Relaxed structures from a DFT study of these cases:
- Si on In's site with added H near the interface of amorphous HfO2 on amorphous In2O3
- Si on In's site near the interface of amorphous HfO2 on amorphous In2O3

They can include metastable forms and reference structures, such as a clean host or a free molecule. Learned potentials proposed many of the starting structures, and made any amorphous part.

A periodic cell (Hf40In51O158Si, charge +3), relaxed in r2SCAN:
250
Lattice="11 0 0 0 11 0 0 0 26.2338" pbc="T T T"
O 10.889 9.514 0.019
Hf 5.415 5.502 0.192
O 9.512 7.211 0.303
Hf 7.719 8.214 0.252
O 5.837 9.511 0.256
O 10.936 4.586 0.421
O 1.089 0.858 0.541
In 9.811 0.24 0.622
O 3.791 6.527 0.578
O 7.723 0.899 0.736
In 1.711 5.742 0.725
O 2.712 3.719 0.971
O 2.801 9.713 1.131
In 0.765 2.901 1.334
In 5.74 0.38 1.396
In 4.344 8.35 1.441
O 3.799 1.317 1.591
O 8.658 9.424 1.718
O 6.551 7.452 1.844
O 9.915 2.001 1.858
In 10.656 8.41 1.936
In 7.945 2.866 1.991
O 5.571 4.697 1.997
O 1.426 7.354 2.155
In 2.147 0.192 2.451
O 6.117 2.076 2.649
In 4.224 3.121 2.662
O 1.022 4.845 2.87
O 8.258 4.696 3.033
O 0.188 10.273 3.08
O 1.378 2.005 3.248
In 7.404 9.053 3.349
O 5.619 10.204 3.258
In 6.524 5.924 3.398
O 4.212 7.543 3.413
In 10.135 5.397 3.579
In 2.358 6.508 3.801
O 9.889 7.512 3.751
In 10.327 1.443 3.869
O 8.285 1.942 4.083
O 3.539 4.505 4.156
O 2.672 10.59 4.499
In 6.373 0.929 4.561
In 1.607 3.64 4.597
O 4.38 1.954 4.654
O 7.051 7.503 4.665
O 10.455 3.476 4.76
In 4.208 9.069 4.86
In 0.774 9.628 5.022
O 7.819 10.317 5.021
O 6.419 4.887 5.331
O 2.214 8.102 5.331
In 8.296 3.566 5.447
O 1.332 5.616 5.54
O 10.717 0.519 5.682
O 9.174 5.529 5.652
In 8.911 7.572 5.708
In 4.798 3.637 5.816
In 3.223 0.872 6.126
O 5.066 10.639 6.248
O 6.741 2.295 6.257
O 1.907 2.614 6.406
O 10.324 8.952 6.475
O 4.62 7.852 6.622
In 8.972 10.643 6.661
In 10.781 4.967 6.886
In 6.063 6.298 6.91
In 2.656 6.733 6.988
O 4.213 5.15 7.213
O 7.452 7.932 7.325
In 0.35 1.682 7.447
O 9.681 3.166 7.418
O 4.228 2.262 7.552
O 1.9 10.929 7.597
In 5.711 9.309 7.826
In 6.053 1.371 7.998
O 1.54 5.023 8.113
O 10.123 6.506 8.174
O 10.181 0.195 8.328
O 7.43 10.739 8.281
In 2.967 3.634 8.484
In 0.426 9.3 8.472
O 7.234 5.316 8.553
O 1.73 7.71 8.569
In 8.37 7.159 9.052
O 4.749 10.901 9.179
O 1.459 2.243 9.334
In 8.694 3.579 9.275
O 5.496 7.821 9.29
O 6.808 2.577 9.482
In 2.598 0.435 9.564
In 0.674 6.1 9.646
O 9.635 8.923 9.621
In 8.878 10.949 9.955
In 5.996 4.488 10.057
O 10.311 4.521 10.116
O 4.008 4.27 10.157
O 1.31 10.032 10.376
O 9.375 1.897 10.656
Si 5.013 7.622 10.791
In 5.269 0.372 11.131
In 0.313 2.939 11.076
O 8.006 7.339 11.059
O 3.424 7.389 11.086
O 3.432 1.139 11.403
O 7.614 4.319 11.392
O 0.503 7.148 11.422
O 1.596 4.701 11.531
O 5.589 6.245 11.477
O 5.47 9.09 11.557
In 9.74 8.276 11.729
In 1.921 8.688 11.813
In 3.549 5.318 11.974
O 8.989 10.238 11.976
O 6.893 0.821 12.143
In 8.213 2.592 12.395
In 7.587 6.044 12.609
O 0.882 1.6 12.721
O 10.156 3.687 12.901
In 0.119 5.526 12.901
O 5.848 8.784 12.974
In 2.937 2.289 13.131
O 4.459 3.696 13.056
O 0.235 9.073 13.239
In 10.489 10.988 13.291
O 9.457 6.873 13.368
O 3.145 9.179 13.409
In 7.376 10.217 13.434
O 9.216 1.501 13.974
O 3.749 6.178 13.971
O 7.089 3.132 14.131
O 1.607 3.854 14.178
O 6.66 5.773 14.404
O 3.702 0.986 14.569
Hf 0.062 2.648 14.587
Hf 4.317 8.075 14.678
O 8.851 9.354 14.697
Hf 5.438 4.13 14.793
O 0.706 6.343 14.756
In 2.229 10.452 14.793
O 0.504 0.562 15.13
Hf 10.435 7.977 15.149
O 6.926 0.295 15.177
O 6.175 8.282 15.268
Hf 2.406 5.447 15.479
Hf 7.963 2.134 15.681
O 9.604 3.585 15.653
O 1.211 8.828 15.69
O 3.592 3.812 15.86
O 3.839 9.709 16.066
Hf 4.928 0.607 16.229
O 9.121 6.462 16.161
O 5.905 2.543 16.298
Hf 7.091 6.793 16.292
O 3.356 7.145 16.273
O 9.213 0.764 16.622
O 0.893 2.503 16.578
O 5.717 5.289 16.614
Hf 8.14 10.023 16.576
O 9.932 9.009 16.959
Hf 9.339 4.738 17.299
Hf 0.147 0.84 17.43
O 1.808 5.05 17.358
Hf 2.322 8.531 17.378
O 8.031 3.192 17.524
O 7.344 8.363 17.533
O 6.292 10.789 17.498
O 3.604 1.115 17.596
Hf 2.583 3.114 17.646
Hf 6.25 3.991 18.017
O 1.4 10.333 17.951
O 0.783 7.432 18.108
O 7.619 5.627 18.213
O 4.41 3.411 18.53
O 10.62 4.47 18.744
O 8.541 10.191 18.807
O 1.5 1.669 18.935
O 10.072 1.551 19.029
Hf 10.184 8.602 18.981
Hf 6.551 9.64 19.116
O 3.2 9.013 19.194
Hf 2.924 0.123 19.413
Hf 1.257 5.801 19.354
O 5.809 7.843 19.5
O 2.135 3.873 19.613
O 3.189 6.236 19.612
O 9.012 7.277 19.826
O 4.963 10.723 19.891
Hf 0.224 2.937 20.129
O 6.124 4.482 20.073
Hf 7.129 6.409 20.236
Hf 8.941 0.556 20.417
O 10.553 9.986 20.366
Hf 4.099 3.655 20.508
O 7.212 1.783 20.567
O 0.455 7.505 20.588
Hf 4.03 7.636 20.595
O 3.659 1.687 20.775
O 7.199 10.225 21.029
O 0.304 4.942 21.144
O 1.981 10.705 21.223
O 9.58 2.476 21.32
O 8.453 5.136 21.259
Hf 5.638 0.764 21.526
O 5.477 6.614 21.61
Hf 7.476 3.472 21.808
Hf 0.877 9.107 21.829
O 3.202 4.705 21.949
Hf 9.881 6.553 21.851
O 1.091 2.468 21.966
O 7.817 7.573 21.984
O 5.386 2.85 22.114
O 2.756 8.002 22.114
O 9.279 0.137 22.374
O 10.008 8.534 22.671
O 4.266 10.908 22.715
Hf 2.494 1.068 22.811
Hf 8.033 9.557 22.889
Hf 1.314 4.453 22.998
O 6.508 4.752 23.216
O 0.563 6.442 23.215
Hf 10.236 1.766 23.268
O 6.776 0.299 23.488
O 8.222 2.746 23.483
Hf 6.593 6.757 23.454
Hf 4.454 4.388 23.565
O 6.174 8.794 23.65
O 0.816 0.546 23.755
O 3.004 2.815 23.793
O 9.092 6.295 23.905
O 1.166 8.993 23.89
O 10.757 3.645 23.985
Hf 2.648 7.287 24.103
O 4.661 6.371 24.156
O 2.523 5.223 24.434
Hf 5.042 10.294 24.529
Hf 10.456 7.873 24.727
O 3.143 0.429 24.844
O 8.579 9.044 24.818
O 9.371 1.11 25.008
O 3.542 8.906 24.955
Hf 7.436 1.762 25.081
In 9.389 4.715 25.287
O 4.965 3.838 25.464
O 5.492 1.12 25.565
O 6.884 6.585 25.554
O 1.248 7.298 25.629
Hf 1.798 10.11 25.582
In 3.536 2.24 25.86
O 7.855 3.561 26.142

A periodic cell (Hf40In51O158Si, charge +1), relaxed in r2SCAN:
250
Lattice="11 0 0 0 11 0 0 0 26.2338" pbc="T T T"
O 10.879 9.475 0.058
Hf 7.705 8.188 0.241
O 5.865 9.469 0.228
Hf 5.486 5.485 0.29
O 9.512 7.174 0.285
O 10.994 4.552 0.355
In 9.85 0.244 0.593
O 1.081 0.784 0.566
In 1.766 5.711 0.639
O 7.745 0.847 0.689
O 3.852 6.488 0.653
O 2.711 3.657 0.983
O 2.86 9.605 1.234
In 5.753 0.31 1.383
In 0.75 2.903 1.402
O 3.78 1.238 1.59
In 4.461 8.301 1.585
O 6.5 7.29 1.79
O 8.616 9.318 1.757
O 9.892 1.972 1.885
In 7.912 2.834 2.006
In 10.613 8.325 1.981
O 5.596 4.58 2.054
O 1.376 7.226 2.165
In 2.131 0.128 2.499
O 6.106 1.963 2.656
In 4.207 3.038 2.676
O 0.952 4.712 2.881
O 8.286 4.723 2.867
O 0.166 10.189 3.091
O 5.601 10.038 3.164
O 1.337 1.922 3.277
In 6.56 5.823 3.446
In 7.43 8.971 3.427
O 4.204 7.439 3.526
In 10.103 5.327 3.636
In 2.327 6.411 3.811
O 9.881 7.461 3.843
In 10.266 1.404 3.907
O 8.224 1.955 4.119
O 3.494 4.425 4.155
O 2.613 10.516 4.535
In 6.306 0.844 4.611
In 1.576 3.559 4.621
O 4.335 1.886 4.66
O 7.06 7.404 4.702
O 10.43 3.393 4.837
In 4.143 8.969 4.958
O 7.804 10.322 4.99
In 0.711 9.566 5.052
O 6.386 4.772 5.363
O 2.168 8.024 5.359
O 1.25 5.554 5.526
In 8.234 3.418 5.626
O 9.091 5.396 5.622
O 10.639 0.467 5.71
In 4.747 3.545 5.866
In 8.925 7.435 5.875
In 3.197 0.798 6.166
O 5.024 10.522 6.16
O 6.654 2.148 6.358
O 1.854 2.561 6.43
O 10.274 8.93 6.515
In 8.889 10.595 6.698
O 4.542 7.795 6.829
In 10.72 4.838 6.867
In 6.008 6.233 6.911
In 2.56 6.671 7.024
O 4.114 5.105 7.157
O 7.379 7.897 7.322
In 0.322 1.606 7.499
O 9.593 3.081 7.456
O 4.145 2.232 7.594
O 1.838 10.911 7.595
O 9.877 6.431 8.046
In 5.64 9.279 7.959
O 1.44 5.03 8.135
In 5.928 1.301 8.209
O 7.391 10.694 8.286
O 10.093 0.155 8.38
In 2.89 3.637 8.534
O 1.564 7.698 8.549
In 0.396 9.388 8.5
O 7.117 5.319 8.576
O 4.655 10.8 9.072
In 8.162 7.17 9.163
In 8.629 3.53 9.334
O 1.421 2.211 9.35
O 6.76 2.625 9.481
In 0.389 6.193 9.529
In 2.722 0.458 9.577
O 6.072 8.087 9.68
O 9.605 8.829 9.689
O 10.333 4.441 10.034
In 8.74 10.821 10.001
O 3.975 4.432 10.089
In 5.982 4.516 10.181
O 1.337 10.086 10.322
O 9.29 1.781 10.694
O 3.646 7.617 10.956
In 0.2 2.908 11.1
Si 5.303 7.75 11.076
O 8.464 6.773 11.156
O 3.416 1.316 11.387
O 7.63 4.059 11.403
O 0.68 7.033 11.429
O 5.674 6.212 11.517
O 1.783 4.4 11.73
In 1.962 8.704 11.692
In 9.804 8.207 11.798
In 3.599 5.561 11.869
O 8.859 10.12 12.031
O 6.612 0.501 12.073
In 7.818 2.165 12.259
O 5.608 8.833 12.254
In 4.61 0.079 12.474
O 0.758 1.737 12.78
In 8.301 5.446 12.809
In 2.788 2.7 12.923
O 10.092 4.035 12.953
In 0.466 5.585 13.045
O 4.452 3.977 13.07
O 0.266 9.16 13.143
O 3.098 9.56 13.194
In 7.169 9.874 13.447
In 10.297 10.972 13.399
O 9.699 6.929 13.522
O 3.477 6.581 13.784
O 9.229 1.678 13.901
O 6.948 2.918 14.011
O 3.59 1.259 14.322
O 1.559 4.037 14.307
O 5.276 10.291 14.321
O 7.053 5.493 14.476
Hf 0.018 2.771 14.578
Hf 4.315 8.373 14.578
O 8.88 9.403 14.706
In 2.171 10.692 14.728
Hf 5.524 4.115 14.756
O 6.203 7.975 14.859
O 0.785 6.439 14.972
O 7.196 0.408 15.229
O 0.415 0.658 15.162
Hf 10.484 8.015 15.212
Hf 2.55 5.619 15.512
O 9.572 3.715 15.644
O 1.242 8.979 15.616
Hf 8.002 2.219 15.655
O 3.649 3.918 15.831
Hf 5.035 0.597 15.993
O 3.675 9.864 16.085
O 9.176 6.563 16.238
Hf 7.114 6.815 16.192
O 3.503 7.317 16.236
O 5.947 2.614 16.273
O 0.897 2.625 16.559
O 5.716 5.36 16.568
Hf 8.225 10.163 16.584
O 9.282 0.919 16.668
O 9.979 9.111 17.002
Hf 9.345 4.826 17.319
O 7.225 8.499 17.311
Hf 2.356 8.649 17.304
Hf 0.198 0.94 17.415
O 3.595 1.195 17.396
O 1.954 5.183 17.389
O 6.24 10.871 17.429
Hf 2.654 3.18 17.564
O 8.041 3.274 17.552
Hf 6.253 4.068 17.985
O 1.369 10.38 18.012
O 0.828 7.518 18.106
O 7.612 5.712 18.208
O 4.444 3.434 18.538
O 10.678 4.56 18.722
O 8.512 10.261 18.79
O 1.563 1.765 18.893
O 10.127 1.618 19.039
Hf 10.276 8.702 19.013
Hf 6.526 9.721 19.036
O 3.335 9.094 19.067
Hf 2.994 0.222 19.275
Hf 1.314 5.895 19.336
O 5.864 7.916 19.465
O 2.171 3.957 19.598
O 3.235 6.308 19.685
O 9.04 7.381 19.798
O 4.999 10.852 19.838
Hf 0.274 3.023 20.089
O 6.136 4.556 20.07
Hf 7.157 6.481 20.213
Hf 8.934 0.624 20.387
O 10.524 10.112 20.416
Hf 4.108 3.745 20.503
O 7.219 1.863 20.562
O 0.481 7.662 20.615
Hf 4.055 7.775 20.573
O 3.675 1.766 20.769
O 7.166 10.268 21.004
O 0.328 5.044 21.13
O 2.102 10.729 21.067
O 8.483 5.209 21.242
O 9.609 2.545 21.299
Hf 5.658 0.828 21.504
O 5.489 6.714 21.566
Hf 7.482 3.551 21.794
Hf 9.919 6.651 21.83
O 1.145 2.585 21.922
Hf 0.886 9.328 21.902
O 3.209 4.745 21.995
O 7.84 7.616 21.99
O 5.395 2.904 22.12
O 2.779 8.133 22.102
O 9.158 0.226 22.353
Hf 2.517 1.105 22.69
O 10.013 8.615 22.705
O 4.285 10.963 22.7
Hf 8.021 9.595 22.872
Hf 1.312 4.502 22.987
O 0.727 0.385 23.212
Hf 10.233 1.797 23.186
O 6.497 4.804 23.195
O 0.614 6.5 23.218
Hf 6.543 6.807 23.42
O 6.769 0.321 23.511
O 8.202 2.769 23.463
Hf 4.456 4.389 23.606
O 6.147 8.839 23.607
O 3.018 2.792 23.806
O 9.168 6.31 23.893
O 1.182 9.013 23.941
O 10.761 3.651 23.95
Hf 2.643 7.303 24.043
O 4.613 6.406 24.071
O 2.495 5.233 24.483
Hf 5.01 10.296 24.51
Hf 10.462 7.887 24.731
O 2.995 0.374 24.809
O 8.554 9.038 24.82
O 9.425 1.134 24.968
O 3.575 8.876 24.962
Hf 7.454 1.736 25.055
In 9.396 4.72 25.285
O 4.954 3.867 25.506
O 6.869 6.58 25.503
O 5.454 1.107 25.565
O 1.308 7.372 25.656
Hf 1.861 9.95 25.724
In 3.508 2.184 25.855
O 7.856 3.541 26.133

A periodic cell (Hf40In51O158Si, net moment 1 μB), relaxed in r2SCAN:
250
Lattice="11 0 0 0 11 0 0 0 26.2338" pbc="T T T"
O 10.873 9.47 0.046
Hf 7.697 8.173 0.232
O 5.881 9.461 0.194
O 0.011 4.555 0.346
Hf 5.5 5.502 0.314
O 9.512 7.152 0.261
In 9.858 0.247 0.599
O 1.078 0.781 0.558
In 1.78 5.716 0.643
O 3.859 6.5 0.644
O 7.751 0.836 0.683
O 2.715 3.656 0.981
O 2.861 9.602 1.22
In 5.758 0.296 1.374
In 0.752 2.909 1.408
O 3.783 1.231 1.582
In 4.47 8.31 1.616
O 6.478 7.228 1.732
O 8.611 9.288 1.744
O 9.887 1.981 1.884
In 7.906 2.848 2.018
In 10.62 8.315 1.976
O 5.601 4.555 2.059
O 1.392 7.228 2.16
In 2.13 0.122 2.496
O 6.112 1.935 2.656
In 4.207 3.023 2.683
O 8.283 4.751 2.841
O 0.952 4.712 2.88
O 5.568 9.96 3.093
O 0.159 10.189 3.068
O 1.337 1.92 3.271
In 7.441 8.994 3.429
In 6.541 5.826 3.454
O 4.221 7.399 3.538
In 10.098 5.327 3.639
In 2.326 6.402 3.816
O 9.912 7.465 3.847
In 10.259 1.418 3.912
O 8.219 1.993 4.126
O 3.496 4.415 4.158
O 2.611 10.506 4.525
In 6.309 0.873 4.631
In 1.578 3.555 4.624
O 4.34 1.881 4.661
O 7.075 7.418 4.68
O 10.436 3.398 4.842
In 4.141 8.951 4.959
In 0.699 9.555 5.036
O 7.798 10.359 4.967
O 6.38 4.78 5.37
O 2.165 8.019 5.355
O 1.258 5.548 5.534
O 9.09 5.399 5.622
O 10.638 0.466 5.704
In 8.228 3.43 5.656
In 4.742 3.543 5.877
In 8.922 7.436 5.878
O 5.026 10.516 6.148
In 3.196 0.786 6.164
O 6.647 2.163 6.381
O 1.862 2.553 6.428
O 10.268 8.934 6.517
In 8.884 10.599 6.695
O 4.535 7.79 6.837
In 10.723 4.842 6.868
In 6 6.223 6.935
In 2.558 6.673 7.031
O 4.11 5.096 7.179
O 7.37 7.889 7.323
In 0.322 1.608 7.497
O 9.594 3.087 7.466
O 4.142 2.219 7.608
O 1.839 10.911 7.604
O 9.873 6.432 8.05
In 5.637 9.277 7.96
O 1.437 5.029 8.148
In 5.927 1.301 8.233
O 7.388 10.691 8.287
O 10.094 0.159 8.383
In 2.892 3.638 8.539
In 0.396 9.394 8.498
O 7.126 5.307 8.597
O 1.566 7.703 8.56
O 4.657 10.79 9.097
In 8.162 7.174 9.169
In 8.629 3.541 9.339
O 1.419 2.215 9.358
O 6.765 2.612 9.519
In 0.385 6.201 9.531
In 2.721 0.462 9.578
O 6.067 8.075 9.683
O 9.608 8.827 9.697
In 8.739 10.826 9.998
O 3.975 4.424 10.106
O 10.323 4.461 10.066
In 5.982 4.511 10.197
O 1.326 10.098 10.335
O 9.301 1.784 10.711
O 3.646 7.617 10.964
In 0.206 2.909 11.093
Si 5.304 7.747 11.082
O 8.44 6.794 11.175
O 3.413 1.309 11.403
O 7.63 4.065 11.422
O 0.682 7.034 11.441
O 5.67 6.211 11.536
O 1.786 4.392 11.746
In 1.961 8.706 11.686
In 9.804 8.212 11.801
In 3.595 5.562 11.874
O 8.865 10.128 12.04
O 6.612 0.5 12.084
In 7.815 2.166 12.257
O 5.607 8.838 12.254
In 4.613 0.053 12.458
O 0.756 1.734 12.785
In 8.305 5.454 12.814
In 2.796 2.695 12.929
O 10.095 4.037 12.975
In 0.468 5.586 13.049
O 4.452 3.981 13.083
O 0.26 9.164 13.163
O 3.092 9.555 13.2
In 10.326 0.004 13.354
In 7.175 9.879 13.448
O 9.704 6.93 13.526
O 3.476 6.579 13.794
O 9.227 1.679 13.909
O 6.943 2.915 14.018
O 3.589 1.259 14.342
O 1.563 4.034 14.319
O 5.275 10.287 14.323
O 7.063 5.488 14.489
Hf 0.016 2.776 14.582
Hf 4.309 8.372 14.586
O 8.853 9.376 14.722
In 2.169 10.694 14.73
Hf 5.527 4.117 14.762
O 6.191 7.962 14.865
O 0.785 6.441 14.979
O 7.192 0.411 15.233
O 0.412 0.658 15.165
Hf 10.486 8.025 15.206
Hf 2.549 5.617 15.515
O 1.248 8.98 15.62
Hf 8.002 2.219 15.658
O 9.573 3.715 15.655
O 3.651 3.919 15.841
Hf 5.033 0.597 15.989
O 3.676 9.863 16.092
O 9.181 6.567 16.244
Hf 7.117 6.816 16.195
O 3.501 7.314 16.246
O 5.947 2.615 16.28
O 0.897 2.624 16.566
O 5.715 5.363 16.574
Hf 8.225 10.163 16.581
O 9.279 0.92 16.672
O 9.987 9.123 17.001
Hf 9.345 4.829 17.322
O 7.229 8.5 17.314
Hf 2.356 8.648 17.308
Hf 0.197 0.937 17.414
O 3.596 1.194 17.403
O 1.951 5.181 17.392
O 6.237 10.871 17.431
Hf 2.654 3.179 17.567
O 8.041 3.276 17.558
Hf 6.252 4.067 17.986
O 1.369 10.38 18.017
O 0.827 7.517 18.105
O 7.611 5.713 18.209
O 4.445 3.432 18.542
O 10.678 4.56 18.724
O 8.515 10.261 18.791
O 1.563 1.764 18.896
O 10.129 1.618 19.039
Hf 10.277 8.704 19.009
Hf 6.529 9.724 19.035
O 3.336 9.098 19.069
Hf 2.996 0.224 19.278
Hf 1.314 5.894 19.336
O 5.865 7.918 19.457
O 2.174 3.958 19.6
O 3.234 6.316 19.677
O 9.041 7.381 19.791
O 5.001 10.849 19.844
Hf 0.276 3.022 20.091
O 6.139 4.553 20.069
Hf 7.158 6.481 20.208
Hf 8.937 0.625 20.387
O 10.527 10.113 20.412
Hf 4.112 3.741 20.509
O 7.221 1.862 20.559
O 0.483 7.661 20.61
Hf 4.057 7.778 20.568
O 3.675 1.765 20.77
O 7.171 10.27 21.001
O 0.33 5.043 21.129
O 2.099 10.734 21.07
O 8.486 5.207 21.232
O 9.611 2.545 21.298
Hf 5.663 0.826 21.511
O 5.49 6.713 21.549
Hf 7.483 3.551 21.791
Hf 9.921 6.648 21.827
O 1.148 2.587 21.922
Hf 0.888 9.325 21.898
O 3.211 4.745 21.991
O 7.842 7.615 21.981
O 5.398 2.899 22.12
O 2.779 8.137 22.092
O 9.163 0.226 22.352
Hf 2.518 1.106 22.697
O 10.014 8.615 22.695
O 4.284 10.964 22.698
Hf 8.023 9.596 22.868
Hf 1.315 4.501 22.989
O 0.729 0.394 23.222
Hf 10.232 1.803 23.19
O 6.494 4.808 23.178
O 0.625 6.503 23.208
Hf 6.536 6.811 23.408
O 6.771 0.321 23.505
O 8.199 2.764 23.457
Hf 4.458 4.397 23.613
O 6.142 8.843 23.581
O 3.021 2.797 23.806
O 10.757 3.658 23.947
O 9.182 6.306 23.875
O 1.182 9.017 23.933
O 4.606 6.42 24.042
Hf 2.641 7.306 24.037
O 2.501 5.235 24.48
Hf 5.013 10.293 24.51
Hf 10.463 7.888 24.724
O 3.001 0.38 24.808
O 8.548 9.023 24.807
O 3.572 8.883 24.944
O 9.428 1.133 24.966
Hf 7.46 1.74 25.061
In 9.401 4.744 25.303
O 4.963 3.884 25.507
O 6.878 6.564 25.471
O 5.46 1.111 25.56
O 1.309 7.373 25.649
Hf 1.86 9.954 25.721
In 3.519 2.191 25.857
O 7.867 3.539 26.131

A periodic cell (Hf40In51O158Si, charge +1), relaxed in r2SCAN:
250
Lattice="11 0 0 0 11 0 0 0 26.2338" pbc="T T T"
O 10.892 9.508 0.038
Hf 7.712 8.2 0.247
O 5.857 9.505 0.244
Hf 5.476 5.536 0.289
O 9.517 7.195 0.296
O 10.981 4.58 0.399
In 9.843 0.256 0.625
O 1.086 0.842 0.568
O 3.825 6.536 0.607
O 7.749 0.881 0.729
In 1.746 5.744 0.707
O 2.718 3.708 0.989
O 2.823 9.684 1.157
In 5.76 0.37 1.396
In 0.766 2.916 1.39
In 4.388 8.35 1.526
O 3.796 1.288 1.591
O 8.647 9.374 1.724
O 6.493 7.342 1.775
O 9.909 2.005 1.883
In 7.943 2.888 2.036
In 10.654 8.378 1.962
O 5.577 4.666 2.064
O 1.434 7.32 2.173
In 2.142 0.164 2.481
O 6.12 2.051 2.646
In 4.212 3.088 2.67
O 0.998 4.81 2.884
O 8.261 4.755 2.992
O 0.177 10.238 3.09
O 5.631 10.152 3.201
O 1.369 1.974 3.271
In 7.445 9.074 3.379
In 6.514 5.912 3.472
O 4.221 7.505 3.486
In 10.128 5.388 3.647
In 2.347 6.463 3.83
O 9.897 7.512 3.804
In 10.297 1.438 3.902
O 8.255 1.974 4.109
O 3.511 4.468 4.143
O 2.645 10.538 4.513
In 6.349 0.901 4.589
O 4.363 1.908 4.63
In 1.583 3.611 4.633
O 10.427 3.457 4.749
O 7.058 7.533 4.662
In 4.186 9.012 4.953
O 7.828 10.347 5.018
In 0.737 9.597 5.055
O 6.424 4.889 5.406
O 2.191 8.058 5.366
In 8.293 3.53 5.565
O 1.291 5.583 5.556
O 10.679 0.486 5.697
O 9.179 5.505 5.699
In 4.805 3.583 5.791
In 8.855 7.535 5.786
In 3.209 0.83 6.138
O 5.046 10.576 6.206
O 6.714 2.242 6.295
O 1.867 2.548 6.405
O 10.258 8.942 6.501
In 8.927 10.65 6.711
O 4.583 7.851 6.775
In 10.789 4.951 6.96
In 2.638 6.7 7.039
O 4.106 5.047 7.101
In 5.969 6.201 7.128
O 9.71 3.126 7.4
O 7.359 7.876 7.438
In 0.351 1.614 7.498
O 4.204 2.239 7.515
O 1.852 10.883 7.584
In 5.673 9.303 7.949
In 5.998 1.371 8.104
O 1.579 5.003 8.147
O 10.222 6.576 8.169
O 7.382 10.727 8.272
O 10.112 0.184 8.387
In 3.007 3.609 8.537
O 7.449 5.209 8.514
In 0.342 9.254 8.514
O 1.746 7.723 8.614
O 5.117 6.401 9.14
In 8.443 7.082 9.077
O 4.695 10.925 9.111
In 8.718 3.549 9.269
O 1.501 2.197 9.377
O 6.849 2.633 9.428
In 2.62 0.373 9.553
In 0.748 6.082 9.702
O 9.549 8.916 9.655
In 5.998 4.515 10.018
O 10.367 4.494 10.015
In 8.724 10.949 10.032
O 5.626 8.703 10.126
O 4.041 3.952 10.305
O 1.261 10.003 10.353
Si 4.977 7.257 10.501
O 9.401 1.881 10.665
In 0.303 2.96 11.09
O 8.071 7.192 11.084
O 3.437 7.324 11.082
In 5.204 10.518 11.237
O 7.619 4.25 11.378
O 0.482 7.152 11.448
O 3.478 0.631 11.473
O 1.609 4.75 11.503
O 5.598 6.183 11.617
O 6.929 0.609 11.725
In 9.722 8.258 11.768
In 1.915 8.667 11.763
In 3.577 5.248 12.016
O 9.04 10.213 12.026
In 8.065 2.439 12.289
In 7.652 5.916 12.64
O 0.977 1.653 12.729
In 3.101 2.059 12.902
O 10.184 3.722 12.868
In 0.179 5.545 12.977
O 5.544 9.296 12.963
O 4.394 3.617 13.114
O 0.229 9.079 13.275
In 10.482 10.993 13.337
O 9.478 6.866 13.426
O 3.005 9.089 13.426
In 7.333 10.193 13.396
O 9.218 1.543 13.916
O 7.007 3.035 14.048
O 3.908 6.134 14.019
O 1.529 4.059 14.233
Hf 0.114 2.717 14.534
O 6.789 5.663 14.474
Hf 4.437 8.15 14.539
O 3.699 1.008 14.58
O 8.866 9.408 14.695
Hf 5.417 4.132 14.8
O 0.791 6.497 14.774
In 2.242 10.468 14.766
O 0.532 0.621 15.125
Hf 10.458 8.033 15.147
O 6.944 0.326 15.152
O 6.276 8.223 15.227
Hf 2.457 5.529 15.488
Hf 7.987 2.161 15.62
O 9.613 3.611 15.611
O 1.193 8.941 15.745
O 3.591 3.845 15.89
O 3.915 9.745 16
Hf 4.948 0.623 16.2
O 9.169 6.483 16.201
O 3.39 7.244 16.219
O 5.921 2.585 16.285
Hf 7.122 6.787 16.306
O 9.225 0.793 16.6
O 0.903 2.557 16.582
O 5.71 5.314 16.648
Hf 8.148 10.05 16.554
O 9.936 9.047 16.974
Hf 9.372 4.741 17.278
Hf 2.363 8.577 17.342
Hf 0.165 0.88 17.404
O 1.849 5.111 17.377
O 8.049 3.211 17.489
O 7.361 8.391 17.537
O 6.309 10.816 17.487
O 3.628 1.134 17.586
Hf 2.603 3.161 17.632
Hf 6.268 4.001 18.012
O 1.423 10.385 17.972
O 0.827 7.487 18.118
O 7.652 5.627 18.231
O 4.431 3.419 18.547
O 10.648 4.498 18.741
O 8.555 10.23 18.814
O 1.521 1.713 18.933
O 10.092 1.581 19.023
Hf 10.212 8.637 18.977
Hf 6.574 9.672 19.104
O 3.241 9.052 19.172
Hf 1.282 5.841 19.348
Hf 2.942 0.164 19.395
O 5.838 7.875 19.5
O 2.157 3.914 19.623
O 3.214 6.266 19.635
O 9.041 7.306 19.833
O 4.986 10.759 19.893
Hf 0.249 2.969 20.12
O 6.145 4.501 20.081
Hf 7.155 6.431 20.221
Hf 8.962 0.584 20.415
O 10.566 10.018 20.375
Hf 4.116 3.688 20.519
O 7.23 1.812 20.576
O 0.477 7.543 20.595
Hf 4.051 7.686 20.583
O 3.677 1.72 20.784
O 7.212 10.251 21.035
O 0.317 4.976 21.148
O 2.003 10.736 21.22
O 9.604 2.502 21.318
O 8.467 5.165 21.27
Hf 5.653 0.79 21.528
O 5.493 6.639 21.584
Hf 7.482 3.503 21.816
Hf 0.893 9.146 21.835
Hf 9.903 6.583 21.85
O 1.118 2.508 21.967
O 3.218 4.725 21.977
O 7.833 7.597 21.991
O 5.403 2.871 22.128
O 2.778 8.054 22.105
O 9.287 0.165 22.378
O 10.023 8.562 22.679
O 4.284 10.944 22.729
Hf 2.507 1.093 22.814
Hf 8.046 9.581 22.89
Hf 1.328 4.482 23
O 6.507 4.779 23.22
O 0.617 6.483 23.203
Hf 10.25 1.798 23.263
Hf 6.565 6.79 23.429
O 6.796 0.316 23.509
O 8.227 2.766 23.488
Hf 4.464 4.412 23.605
O 6.173 8.826 23.632
O 0.821 0.573 23.729
O 3.032 2.827 23.817
O 9.158 6.308 23.904
O 1.175 9.024 23.898
O 10.762 3.678 23.974
O 4.634 6.42 24.096
Hf 2.651 7.307 24.084
O 2.522 5.239 24.465
Hf 5.048 10.309 24.54
Hf 10.469 7.89 24.732
O 8.579 9.043 24.823
O 3.139 0.434 24.865
O 3.552 8.921 24.945
O 9.399 1.138 25.011
Hf 7.46 1.773 25.095
In 9.405 4.743 25.31
O 4.974 3.899 25.513
O 6.894 6.585 25.509
O 5.502 1.145 25.575
O 1.27 7.331 25.639
Hf 1.823 10.091 25.619
In 3.554 2.251 25.876
O 7.874 3.571 26.163
